Relaxed structures from a DFT study of these cases:
- MoO2Cl2 adsorbed on a full inhibitor layer of trimethoxy(propyl)silane (bound by Si(nPr)(OMe)3 + H* → SiC5H13O2* + CH4O; 1.8 per nm²) on TiN(111), with a full layer of O in the places of the next N, and H on one O in three
- the reaction O-H* + MoO2Cl2 → O-MoOCl2(OH)* at a full inhibitor layer of trimethoxy(propyl)silane (bound by Si(nPr)(OMe)3 + H* → SiC5H13O2* + CH4O; 1.8 per nm²) on TiN(111), with a full layer of O in the places of the next N, and H on one O in three
- the reaction O-H* + MoO2Cl2 → O-MoO2Cl* + HCl at a full inhibitor layer of trimethoxy(propyl)silane (bound by Si(nPr)(OMe)3 + H* → SiC5H13O2* + CH4O; 1.8 per nm²) on TiN(111), with a full layer of O in the places of the next N, and H on one O in three
- the reaction O-[C5H13O2Si]* + MoO2Cl2 → O-MoO2Cl* + [C5H13O2Si]Cl at a full inhibitor layer of trimethoxy(propyl)silane (bound by Si(nPr)(OMe)3 + H* → SiC5H13O2* + CH4O; 1.8 per nm²) on TiN(111), with a full layer of O in the places of the next N, and H on one O in three
- the reaction O-H* + MoO2Cl2 → O-MoO2Cl* + HCl at a full inhibitor layer of trimethoxy(propyl)silane (bound by Si(nPr)(OMe)3 + H* → SiC5H13O2* + CH4O; 1.8 per nm²), less one molecule per cell, on TiN(111), with a full layer of O in the places of the next N, and H on one O in three

They can include metastable forms and reference structures, such as a clean host or a free molecule. Learned potentials proposed many of the starting structures, and made any amorphous part.

A slab (C15Cl2H43MoN63O50Si3Ti84), relaxed in r2SCAN+rVV10 with the first 84 atoms held:
261
Lattice="13.6884 0 0 -6.8442 11.8545 0 0 0 30" pbc="T T F"
O 4.563 0 6
O 1.629 0.565 6
O 12.385 1.129 6
O 9.452 1.694 6
O 6.518 2.258 6
O 3.585 2.823 6
O 0.652 3.387 6
O -2.281 3.952 6
O 8.474 4.516 6
O 5.541 5.081 6
O 2.607 5.645 6
O -0.326 6.21 6
O -3.259 6.774 6
O 7.496 7.339 6
O 4.563 7.903 6
O 1.63 8.467 6
O -1.304 9.032 6
O -4.237 9.597 6
O 6.518 10.161 6
O 3.585 10.726 6
O 0.652 11.29 6
Ti 9.126 0 6.95
Ti 6.192 0.565 6.95
Ti 3.259 1.129 6.95
Ti 0.326 1.694 6.95
Ti 11.081 2.258 6.95
Ti 8.148 2.823 6.95
Ti 5.215 3.387 6.95
Ti 2.281 3.952 6.95
Ti -0.652 4.516 6.95
Ti 10.103 5.081 6.95
Ti 7.17 5.645 6.95
Ti 4.237 6.21 6.95
Ti 1.304 6.774 6.95
Ti -1.63 7.339 6.95
Ti -4.563 7.903 6.95
Ti 6.192 8.467 6.95
Ti 3.259 9.032 6.95
Ti 0.326 9.597 6.95
Ti -2.607 10.161 6.95
Ti -5.541 10.726 6.95
Ti 5.215 11.29 6.95
N 0 0 8.169
N 10.755 0.565 8.169
N 7.822 1.129 8.169
N 4.889 1.694 8.169
N 1.956 2.258 8.169
N -0.978 2.823 8.169
N 9.777 3.387 8.169
N 6.844 3.952 8.169
N 3.911 4.516 8.169
N 0.978 5.081 8.169
N -1.956 5.645 8.169
N 8.8 6.21 8.169
N 5.866 6.774 8.169
N 2.933 7.339 8.169
N 0 7.903 8.169
N -2.933 8.467 8.169
N 7.822 9.032 8.169
N 4.889 9.597 8.169
N 1.956 10.161 8.169
N -0.978 10.726 8.169
N -3.911 11.29 8.169
Ti 4.563 0 9.389
Ti 1.629 0.565 9.389
Ti 12.385 1.129 9.389
Ti 9.452 1.694 9.389
Ti 6.518 2.258 9.389
Ti 3.585 2.823 9.389
Ti 0.652 3.387 9.389
Ti -2.281 3.952 9.389
Ti 8.474 4.516 9.389
Ti 5.541 5.081 9.389
Ti 2.607 5.645 9.389
Ti -0.326 6.21 9.389
Ti -3.259 6.774 9.389
Ti 7.496 7.339 9.389
Ti 4.563 7.903 9.389
Ti 1.63 8.467 9.389
Ti -1.304 9.032 9.389
Ti -4.237 9.597 9.389
Ti 6.518 10.161 9.389
Ti 3.585 10.726 9.389
Ti 0.652 11.29 9.389
N 6.2 0.566 10.608
N 3.266 1.124 10.612
N 0.321 1.697 10.612
N 11.082 2.255 10.612
N 8.149 2.822 10.614
N 5.217 3.392 10.611
N 2.284 3.946 10.611
N -0.648 4.518 10.607
N 10.108 5.078 10.616
N 7.174 5.649 10.61
N 4.24 6.209 10.612
N 1.308 6.778 10.615
N -1.626 7.338 10.613
N 9.123 7.896 10.612
N 6.195 8.469 10.608
N 3.268 9.029 10.614
N 0.327 9.595 10.606
N -2.605 10.158 10.606
N -5.539 10.728 10.615
N 5.215 11.29 10.611
N 2.282 11.848 10.608
Ti 0.002 0.001 11.833
Ti 10.744 0.572 11.838
Ti 7.843 1.123 11.833
Ti 4.907 1.691 11.825
Ti 1.956 2.239 11.82
Ti -0.987 2.837 11.839
Ti 9.778 3.387 11.833
Ti 6.859 3.956 11.836
Ti 0.992 5.082 11.824
Ti -1.946 5.639 11.846
Ti 5.876 6.786 11.844
Ti 2.94 7.337 11.831
Ti 0.006 7.906 11.831
Ti -2.939 8.469 11.837
Ti 7.834 9.026 11.818
Ti 1.955 10.142 11.834
Ti -0.971 10.73 11.831
Ti -3.903 11.278 11.846
Ti 3.905 4.522 11.854
Ti 8.804 6.2 11.855
Ti 4.904 9.592 11.856
N 4.554 0.001 13.059
N 1.63 0.575 13.063
N 12.399 1.113 13.064
N 9.457 1.697 13.072
N 6.514 2.255 13.056
N 3.589 2.829 13.059
N 0.658 3.385 13.066
N -2.273 3.943 13.065
N 8.478 4.527 13.07
N 5.539 5.068 13.055
N 2.614 5.639 13.063
N -0.33 6.2 13.062
N -3.261 6.766 13.053
N 7.494 7.346 13.074
N 4.551 7.895 13.072
N 1.637 8.462 13.068
N -1.285 9.01 13.056
N -4.233 9.609 13.052
N 6.514 10.155 13.064
N 3.604 10.723 13.055
N 0.658 11.307 13.059
Ti 11.122 2.214 14.241
Ti 8.119 2.851 14.189
Ti 10.161 5.068 14.219
Ti 1.299 6.721 14.188
Ti -4.526 7.941 14.191
Ti 0.344 9.66 14.245
Ti -2.547 10.117 14.226
Ti -5.578 10.755 14.188
Ti 2.328 11.809 14.241
Ti 6.126 0.534 14.261
Ti 3.277 1.203 14.256
Ti 0.334 1.692 14.317
Ti 5.213 3.398 14.323
Ti 2.267 3.956 14.297
Ti -0.648 4.512 14.31
Ti 7.103 5.621 14.255
Ti 4.276 6.183 14.257
Ti -1.708 7.321 14.279
Ti 6.141 8.438 14.261
Ti 3.269 9.08 14.263
Ti 5.211 11.293 14.332
O 4.904 1.705 15.246
O -0.967 2.821 15.247
O 3.912 4.503 15.244
O -0.969 10.717 15.238
O 10.76 0.558 15.265
O 1.958 2.25 15.262
O 6.853 3.939 15.252
O 0.979 5.081 15.265
O -1.942 5.644 15.275
O 8.807 6.212 15.326
O 5.883 6.775 15.281
O -0.015 7.914 15.324
O -2.942 8.474 15.255
O 4.903 9.6 15.251
O 1.95 10.145 15.251
O -3.882 11.283 15.327
O -6.833 11.85 15.269
O 7.825 1.121 15.351
O 9.764 3.364 15.499
O 2.901 7.324 15.501
O 7.853 9.05 15.494
H 8.012 1.257 16.311
H 8.808 6.391 16.294
H 0.229 7.827 16.287
H -3.973 11.009 16.273
Si 9.706 3.387 17.169
Si 2.789 7.317 17.186
Si 8.014 9.054 17.163
H -1.715 4.184 17.268
H 2.376 4.34 17.323
H 4.605 5.747 17.312
H 5.661 8.649 17.335
H 12.186 1.606 17.397
H 3.504 10.686 17.362
H 0.911 0.116 17.543
H 6.941 5.471 17.509
O 1.168 7.321 17.496
O 8.78 7.658 17.536
O 8.929 1.985 17.577
H 4.579 3.258 17.555
H -2.877 7.309 17.626
O -4.671 10.303 17.587
O 8.826 4.652 17.692
H 0.48 2.969 17.836
O 3.426 8.672 17.773
H 1.902 10.083 17.842
C 11.38 3.552 17.938
H 6.952 3.741 17.867
H 0.344 5.453 17.872
Cl 5.588 0.574 18.043
C 3.731 5.92 17.951
C 6.38 9.132 17.998
C 2.975 9.992 18.019
C 7.452 4.688 18.072
O -1.058 9.189 18.137
H 6.037 10.173 18.052
H 2.542 0.367 18.21
C 3.002 4.59 18.183
C -5.15 11.537 18.166
C 12.165 2.272 18.263
C 0.392 6.445 18.32
C -3.711 7.484 18.306
C 3.964 3.444 18.438
H -0.607 6.872 18.386
H 3.427 2.521 18.666
C -0.1 2.608 18.69
H 11.249 4.141 18.854
H 4.13 6.298 18.9
H -3.505 8.372 18.9
C 8.753 1.657 18.964
H 2.326 4.688 19.036
H 9.832 6.619 18.952
H 8.826 0.577 19.076
H 0.417 1.744 19.11
H 11.659 1.722 19.063
H 7.39 4.917 19.14
H 3.184 10.233 19.064
Mo -1.009 10.5 19.209
H -5.517 11.356 19.175
H 7.77 1.985 19.303
H 4.628 3.66 19.281
H 0.819 6.385 19.323
H 6.623 7.415 19.274
C 6.316 8.461 19.377
H -0.097 3.391 19.455
H 9.522 2.132 19.577
H 5.27 8.445 19.697
O 0.45 10.535 20.067
H 8.224 9.163 20.168
C 7.166 9.133 20.446
H 6.84 10.163 20.617
Cl -2.764 10.43 20.669
H 7.095 8.605 21.399

A slab (C15Cl2H43MoN63O50Si3Ti84), relaxed in r2SCAN+rVV10 with the first 84 atoms held:
261
Lattice="13.6884 0 0 -6.8442 11.8545 0 0 0 30" pbc="T T F"
O 4.563 0 6
O 1.629 0.565 6
O 12.385 1.129 6
O 9.452 1.694 6
O 6.518 2.258 6
O 3.585 2.823 6
O 0.652 3.387 6
O -2.281 3.952 6
O 8.474 4.516 6
O 5.541 5.081 6
O 2.607 5.645 6
O -0.326 6.21 6
O -3.259 6.774 6
O 7.496 7.339 6
O 4.563 7.903 6
O 1.63 8.467 6
O -1.304 9.032 6
O -4.237 9.597 6
O 6.518 10.161 6
O 3.585 10.726 6
O 0.652 11.29 6
Ti 9.126 0 6.95
Ti 6.192 0.565 6.95
Ti 3.259 1.129 6.95
Ti 0.326 1.694 6.95
Ti 11.081 2.258 6.95
Ti 8.148 2.823 6.95
Ti 5.215 3.387 6.95
Ti 2.281 3.952 6.95
Ti -0.652 4.516 6.95
Ti 10.103 5.081 6.95
Ti 7.17 5.645 6.95
Ti 4.237 6.21 6.95
Ti 1.304 6.774 6.95
Ti -1.63 7.339 6.95
Ti -4.563 7.903 6.95
Ti 6.192 8.467 6.95
Ti 3.259 9.032 6.95
Ti 0.326 9.597 6.95
Ti -2.607 10.161 6.95
Ti -5.541 10.726 6.95
Ti 5.215 11.29 6.95
N 0 0 8.169
N 10.755 0.565 8.169
N 7.822 1.129 8.169
N 4.889 1.694 8.169
N 1.956 2.258 8.169
N -0.978 2.823 8.169
N 9.777 3.387 8.169
N 6.844 3.952 8.169
N 3.911 4.516 8.169
N 0.978 5.081 8.169
N -1.956 5.645 8.169
N 8.8 6.21 8.169
N 5.866 6.774 8.169
N 2.933 7.339 8.169
N 0 7.903 8.169
N -2.933 8.467 8.169
N 7.822 9.032 8.169
N 4.889 9.597 8.169
N 1.956 10.161 8.169
N -0.978 10.726 8.169
N -3.911 11.29 8.169
Ti 4.563 0 9.389
Ti 1.629 0.565 9.389
Ti 12.385 1.129 9.389
Ti 9.452 1.694 9.389
Ti 6.518 2.258 9.389
Ti 3.585 2.823 9.389
Ti 0.652 3.387 9.389
Ti -2.281 3.952 9.389
Ti 8.474 4.516 9.389
Ti 5.541 5.081 9.389
Ti 2.607 5.645 9.389
Ti -0.326 6.21 9.389
Ti -3.259 6.774 9.389
Ti 7.496 7.339 9.389
Ti 4.563 7.903 9.389
Ti 1.63 8.467 9.389
Ti -1.304 9.032 9.389
Ti -4.237 9.597 9.389
Ti 6.518 10.161 9.389
Ti 3.585 10.726 9.389
Ti 0.652 11.29 9.389
N 6.201 0.565 10.61
N 3.267 1.124 10.614
N 0.32 1.697 10.613
N 11.082 2.255 10.613
N 8.148 2.822 10.616
N 5.216 3.392 10.612
N 2.284 3.945 10.612
N -0.648 4.519 10.608
N 10.108 5.078 10.616
N 7.173 5.649 10.611
N 4.24 6.209 10.614
N 1.308 6.778 10.618
N -1.627 7.338 10.614
N 9.124 7.895 10.611
N 6.194 8.47 10.61
N 3.268 9.03 10.615
N 0.327 9.596 10.608
N -2.604 10.157 10.607
N -5.54 10.728 10.617
N 5.214 11.29 10.613
N 2.282 11.847 10.611
Ti 0.003 0 11.833
Ti 10.744 0.573 11.84
Ti 7.843 1.123 11.834
Ti 4.908 1.69 11.826
Ti 1.957 2.237 11.819
Ti -0.989 2.836 11.838
Ti 9.777 3.386 11.833
Ti 6.858 3.956 11.837
Ti 0.993 5.082 11.823
Ti -1.947 5.639 11.847
Ti 5.876 6.786 11.847
Ti 2.94 7.338 11.835
Ti 0.007 7.906 11.833
Ti -2.939 8.47 11.838
Ti 7.836 9.025 11.819
Ti 1.954 10.14 11.837
Ti -0.97 10.73 11.833
Ti -3.904 11.279 11.847
Ti 3.904 4.523 11.855
Ti 8.804 6.199 11.855
Ti 4.905 9.591 11.858
N 4.554 0.001 13.06
N 1.63 0.575 13.063
N 12.399 1.114 13.066
N 9.456 1.698 13.073
N 6.514 2.255 13.059
N 3.589 2.829 13.059
N 0.658 3.385 13.066
N -2.272 3.943 13.065
N 8.477 4.528 13.071
N 5.538 5.069 13.058
N 2.613 5.639 13.064
N -0.33 6.2 13.063
N -3.261 6.766 13.054
N 7.493 7.345 13.076
N 4.551 7.896 13.075
N 1.635 8.461 13.072
N -1.285 9.01 13.061
N -4.233 9.609 13.054
N 6.514 10.154 13.065
N 3.604 10.725 13.058
N 0.658 11.305 13.062
Ti 11.119 2.216 14.24
Ti 8.12 2.851 14.191
Ti 10.159 5.067 14.218
Ti 1.299 6.724 14.189
Ti -4.527 7.939 14.187
Ti -2.549 10.117 14.23
Ti -5.577 10.754 14.186
Ti 2.324 11.81 14.242
Ti 6.127 0.533 14.264
Ti 3.277 1.202 14.254
Ti 0.332 1.69 14.317
Ti 5.213 3.399 14.324
Ti 2.266 3.958 14.303
Ti -0.649 4.513 14.315
Ti 7.102 5.623 14.258
Ti 4.275 6.186 14.256
Ti -1.71 7.322 14.283
Ti 6.138 8.438 14.265
Ti 3.269 9.081 14.262
Ti 0.343 9.656 14.251
Ti 5.209 11.292 14.339
O 4.904 1.707 15.245
O -0.966 2.822 15.247
O 3.909 4.503 15.245
O -0.97 10.72 15.242
O 10.761 0.559 15.267
O 1.957 2.251 15.261
O 6.851 3.939 15.255
O 0.977 5.075 15.26
O -1.942 5.642 15.274
O 8.809 6.211 15.323
O 5.883 6.774 15.285
O -0.016 7.905 15.333
O -2.943 8.474 15.256
O 4.906 9.6 15.26
O 1.951 10.147 15.25
O -3.884 11.286 15.331
O -6.834 11.852 15.27
O 7.825 1.122 15.356
O 9.764 3.365 15.503
O 2.899 7.338 15.508
O 7.849 9.046 15.492
H 8.009 1.259 16.315
H 8.829 6.414 16.288
H 0.203 7.776 16.296
H -3.975 11.024 16.281
Si 9.706 3.394 17.172
Si 2.812 7.346 17.187
Si 8.028 9.046 17.151
H -1.717 4.204 17.284
H 4.625 5.758 17.293
H 12.21 1.631 17.391
H 2.334 4.446 17.357
H 3.458 10.726 17.393
H 0.949 0.151 17.503
H 4.511 3.277 17.512
H 6.965 5.52 17.509
O 1.187 7.263 17.485
O 8.82 7.659 17.5
O 8.926 1.994 17.584
H 5.718 8.456 17.641
O -4.678 10.308 17.591
O 8.831 4.661 17.697
H -2.85 7.319 17.754
O 3.407 8.71 17.801
H 1.843 10.084 17.756
H 0.47 3.046 17.877
C 11.379 3.562 17.945
H 6.937 3.786 17.851
C 3.773 5.96 17.951
C 2.902 10.019 18.012
H 6.011 10.128 17.983
Cl 5.549 0.642 18.057
C 7.455 4.721 18.068
C 6.453 9.129 18.083
O -1.147 9.256 18.063
C 3.001 4.656 18.198
C -5.193 11.52 18.183
C 12.171 2.287 18.266
H 2.503 0.322 18.36
C 3.92 3.467 18.409
C -3.738 7.483 18.366
H 0.332 5.706 18.539
H 3.35 2.562 18.626
C -0.103 2.635 18.713
C 0.596 6.755 18.685
H 11.239 4.144 18.865
H 4.203 6.331 18.889
H -0.298 7.339 18.885
C 8.743 1.681 18.973
H 9.76 6.612 18.991
H -3.59 8.368 18.982
H 8.829 0.603 19.1
H 11.661 1.721 19.053
H 0.433 1.765 19.096
H 2.358 4.773 19.074
H 7.391 4.941 19.137
H 3.029 10.264 19.068
H -5.677 11.3 19.135
H 4.608 3.636 19.244
Mo -1.077 10.537 19.173
H 7.753 2 19.3
H -0.121 3.382 19.512
H 1.282 6.849 19.531
H 9.501 2.174 19.587
H 6.919 7.701 19.628
C 6.682 8.768 19.562
H 7.563 9.288 19.96
O 0.379 10.524 20.04
H 4.588 8.573 20.078
C 5.479 9.088 20.44
H 5.266 10.16 20.426
Cl -2.838 10.465 20.632
H 5.653 8.795 21.477

A slab (C15Cl2H43MoN63O50Si3Ti84, net moment 0.6 μB), relaxed in r2SCAN+rVV10 with the first 84 atoms held:
261
Lattice="13.6884 0 0 -6.8442 11.8545 0 0 0 30" pbc="T T F"
O 4.563 0 6
O 1.629 0.565 6
O 12.385 1.129 6
O 9.452 1.694 6
O 6.518 2.258 6
O 3.585 2.823 6
O 0.652 3.387 6
O -2.281 3.952 6
O 8.474 4.516 6
O 5.541 5.081 6
O 2.607 5.645 6
O -0.326 6.21 6
O -3.259 6.774 6
O 7.496 7.339 6
O 4.563 7.903 6
O 1.63 8.467 6
O -1.304 9.032 6
O -4.237 9.597 6
O 6.518 10.161 6
O 3.585 10.726 6
O 0.652 11.29 6
Ti 9.126 0 6.95
Ti 6.192 0.565 6.95
Ti 3.259 1.129 6.95
Ti 0.326 1.694 6.95
Ti 11.081 2.258 6.95
Ti 8.148 2.823 6.95
Ti 5.215 3.387 6.95
Ti 2.281 3.952 6.95
Ti -0.652 4.516 6.95
Ti 10.103 5.081 6.95
Ti 7.17 5.645 6.95
Ti 4.237 6.21 6.95
Ti 1.304 6.774 6.95
Ti -1.63 7.339 6.95
Ti -4.563 7.903 6.95
Ti 6.192 8.467 6.95
Ti 3.259 9.032 6.95
Ti 0.326 9.597 6.95
Ti -2.607 10.161 6.95
Ti -5.541 10.726 6.95
Ti 5.215 11.29 6.95
N 0 0 8.169
N 10.755 0.565 8.169
N 7.822 1.129 8.169
N 4.889 1.694 8.169
N 1.956 2.258 8.169
N -0.978 2.823 8.169
N 9.777 3.387 8.169
N 6.844 3.952 8.169
N 3.911 4.516 8.169
N 0.978 5.081 8.169
N -1.956 5.645 8.169
N 8.8 6.21 8.169
N 5.866 6.774 8.169
N 2.933 7.339 8.169
N 0 7.903 8.169
N -2.933 8.467 8.169
N 7.822 9.032 8.169
N 4.889 9.597 8.169
N 1.956 10.161 8.169
N -0.978 10.726 8.169
N -3.911 11.29 8.169
Ti 4.563 0 9.389
Ti 1.629 0.565 9.389
Ti 12.385 1.129 9.389
Ti 9.452 1.694 9.389
Ti 6.518 2.258 9.389
Ti 3.585 2.823 9.389
Ti 0.652 3.387 9.389
Ti -2.281 3.952 9.389
Ti 8.474 4.516 9.389
Ti 5.541 5.081 9.389
Ti 2.607 5.645 9.389
Ti -0.326 6.21 9.389
Ti -3.259 6.774 9.389
Ti 7.496 7.339 9.389
Ti 4.563 7.903 9.389
Ti 1.63 8.467 9.389
Ti -1.304 9.032 9.389
Ti -4.237 9.597 9.389
Ti 6.518 10.161 9.389
Ti 3.585 10.726 9.389
Ti 0.652 11.29 9.389
N 6.201 0.565 10.61
N 3.267 1.124 10.615
N 0.32 1.697 10.613
N 11.082 2.255 10.613
N 8.148 2.822 10.616
N 5.216 3.392 10.612
N 2.284 3.946 10.612
N -0.648 4.519 10.609
N 10.108 5.078 10.617
N 7.174 5.649 10.611
N 4.241 6.208 10.614
N 1.308 6.777 10.618
N -1.627 7.337 10.614
N 9.124 7.895 10.611
N 6.194 8.47 10.61
N 3.268 9.03 10.615
N 0.327 9.596 10.608
N -2.604 10.157 10.607
N -5.539 10.728 10.617
N 5.214 11.29 10.613
N 2.282 11.847 10.611
Ti 0.003 0 11.834
Ti 10.744 0.573 11.839
Ti 7.844 1.124 11.834
Ti 4.907 1.69 11.826
Ti 1.957 2.238 11.819
Ti -0.988 2.837 11.839
Ti 9.778 3.386 11.834
Ti 6.86 3.956 11.837
Ti 0.993 5.082 11.825
Ti -1.946 5.639 11.848
Ti 5.876 6.786 11.846
Ti 2.94 7.338 11.833
Ti 0.006 7.905 11.834
Ti -2.939 8.469 11.838
Ti 7.836 9.025 11.819
Ti 1.954 10.14 11.837
Ti -0.97 10.731 11.834
Ti -3.904 11.278 11.847
Ti 3.905 4.522 11.856
Ti 8.804 6.2 11.856
Ti 4.905 9.592 11.857
N 4.554 0.001 13.061
N 1.631 0.574 13.064
N 12.399 1.114 13.066
N 9.456 1.697 13.074
N 6.515 2.255 13.059
N 3.589 2.828 13.06
N 0.658 3.384 13.066
N -2.272 3.943 13.066
N 8.478 4.528 13.071
N 5.538 5.069 13.058
N 2.614 5.64 13.065
N -0.33 6.2 13.064
N -3.262 6.767 13.056
N 7.494 7.345 13.076
N 4.552 7.896 13.074
N 1.636 8.461 13.071
N -1.285 9.01 13.06
N -4.233 9.608 13.054
N 6.514 10.154 13.065
N 3.604 10.724 13.058
N 0.658 11.306 13.062
Ti 11.119 2.217 14.24
Ti 8.122 2.851 14.192
Ti 10.159 5.067 14.219
Ti 1.299 6.724 14.19
Ti -4.529 7.941 14.193
Ti -2.549 10.118 14.231
Ti -5.575 10.752 14.189
Ti 2.324 11.81 14.244
Ti 6.127 0.533 14.268
Ti 3.277 1.201 14.256
Ti 0.333 1.69 14.319
Ti 5.214 3.4 14.327
Ti 2.265 3.957 14.302
Ti -0.649 4.514 14.314
Ti 7.102 5.622 14.258
Ti 4.275 6.187 14.258
Ti -1.709 7.322 14.284
Ti 6.144 8.439 14.262
Ti 3.267 9.078 14.264
Ti 0.344 9.656 14.251
Ti 5.21 11.292 14.339
O 4.904 1.707 15.243
O -0.965 2.821 15.246
O 3.91 4.503 15.243
O -0.969 10.719 15.237
O 10.762 0.558 15.265
O 1.957 2.25 15.26
O 6.851 3.939 15.254
O 0.978 5.074 15.261
O -1.941 5.642 15.275
O 8.807 6.211 15.326
O 5.883 6.775 15.282
O -0.016 7.908 15.329
O -2.942 8.474 15.255
O 4.903 9.601 15.253
O 1.952 10.145 15.251
O -3.882 11.284 15.328
O -6.834 11.851 15.27
O 7.826 1.122 15.356
O 9.767 3.364 15.501
O 2.903 7.333 15.506
O 7.852 9.048 15.495
H 8.008 1.256 16.317
H 8.812 6.397 16.294
H 0.203 7.793 16.295
H -3.977 11.011 16.277
Si 9.711 3.39 17.173
Si 2.808 7.321 17.191
Si 8.023 9.052 17.165
H -1.706 4.195 17.278
H 2.333 4.394 17.347
H 4.613 5.727 17.295
H 5.673 8.633 17.35
H 12.205 1.624 17.396
H 3.537 10.68 17.378
H 0.948 0.148 17.537
H 4.52 3.246 17.524
H 6.943 5.478 17.53
O 1.182 7.262 17.475
O 8.803 7.661 17.518
O 8.939 1.987 17.58
O -4.67 10.31 17.576
O 8.827 4.655 17.691
H -2.906 7.111 17.686
O 3.429 8.67 17.807
H 1.913 10.095 17.798
H 0.477 3.016 17.894
C 11.385 3.561 17.942
H 6.952 3.741 17.859
C 3.755 5.924 17.947
C 6.394 9.118 18.01
O -1.074 9.224 18.038
C 2.977 9.998 18.02
Cl 5.597 0.626 18.059
C 7.454 4.684 18.078
H 6.045 10.157 18.072
C 2.992 4.615 18.192
C -5.143 11.537 18.176
H 2.562 0.343 18.269
C 12.166 2.281 18.27
C -3.714 7.472 18.325
C 3.922 3.438 18.417
H 0.331 5.613 18.386
H 3.362 2.527 18.64
C 0.537 6.662 18.603
C -0.108 2.616 18.726
H -0.392 7.2 18.769
H -3.411 8.41 18.783
H 11.247 4.148 18.859
H 4.179 6.295 18.888
C 8.76 1.671 18.971
H 8.893 0.598 19.103
H 0.414 1.742 19.119
H 11.646 1.72 19.054
H 2.342 4.73 19.063
H 7.397 4.895 19.149
H 9.744 6.73 19.089
H 3.144 10.247 19.07
Mo -0.977 10.501 19.16
H -5.548 11.335 19.165
H 7.754 1.945 19.285
H 4.604 3.621 19.253
H 6.653 7.395 19.273
C 6.347 8.44 19.386
H -0.124 3.368 19.521
H 1.16 6.741 19.497
H 9.489 2.201 19.589
H 5.306 8.42 19.718
O 0.48 10.509 20.035
H 8.263 9.145 20.158
C 7.209 9.106 20.449
H 6.88 10.131 20.636
Cl -2.764 10.466 20.604
H 7.154 8.568 21.397
